Relaxed crystal structures

CaInSe2 (P4/nmm), relaxed in r2SCAN+rVV10:
{"group": "P4/nmm", "origin": 2, "cell": {"a": 4.111, "c": 12.065}, "sites": [["In", "2c", 0.25, 0.25, 0.1278], ["Se", "2c", 0.25, 0.25, 0.3768], ["Ca", "2c", 0.25, 0.25, 0.6241], ["Se", "2c", 0.25, 0.25, 0.8729]]}

CaInSe2 (P4/nmm), relaxed in PBEsol:
{"group": "P4/nmm", "origin": 2, "cell": {"a": 4.09, "c": 12.014}, "sites": [["In", "2c", 0.25, 0.25, 0.1286], ["Se", "2c", 0.25, 0.25, 0.3771], ["Ca", "2c", 0.25, 0.25, 0.624], ["Se", "2c", 0.25, 0.25, 0.8729]]}

NaCaIn2Se4 (I-4m2), relaxed in r2SCAN+rVV10:
{"group": "I-4m2", "cell": {"a": 5.773, "c": 11.611}, "sites": [["In", "2a", 0, 0, 0], ["Na", "2b", 0, 0, 0.5], ["In", "2c", 0, 0.5, 0.25], ["Ca", "2d", 0, 0.5, 0.75], ["Se", "4e", 0, 0, 0.2417], ["Se", "4f", 0, 0.5, 0.0041]]}

Cs2InTe2Se2 (P-4m2), relaxed in r2SCAN+rVV10:
{"group": "P-4m2", "cell": {"a": 4.366, "c": 13.403}, "sites": [["In", "1a", 0, 0, 0], ["Se", "2g", 0, 0.5, 0.1126], ["Cs", "2g", 0, 0.5, 0.7364], ["Te", "1c", 0.5, 0.5, 0.5], ["Te", "1d", 0, 0, 0.5]]}

CsInSe2 (I-4m2), relaxed in r2SCAN+rVV10:
{"group": "I-4m2", "cell": {"a": 4.129, "c": 15.211}, "sites": [["In", "2a", 0, 0, 0], ["Cs", "2d", 0, 0.5, 0.75], ["Se", "4f", 0, 0.5, 0.1048]]}

InThSe (P4/nmm), relaxed in r2SCAN:
{"group": "P4/nmm", "origin": 2, "cell": {"a": 4.145, "c": 9.367}, "sites": [["In", "2a", 0.75, 0.25, 0], ["Th", "2c", 0.25, 0.25, 0.2949], ["Se", "2c", 0.25, 0.25, 0.6245]]}

Tl2InTe2Se2 (P-4m2), relaxed in r2SCAN+rVV10:
{"group": "P-4m2", "cell": {"a": 4.324, "c": 11.676}, "sites": [["In", "1a", 0, 0, 0], ["Se", "2g", 0, 0.5, 0.1318], ["Tl", "2g", 0, 0.5, 0.7373], ["Te", "1c", 0.5, 0.5, 0.5], ["Te", "1d", 0, 0, 0.5]]}
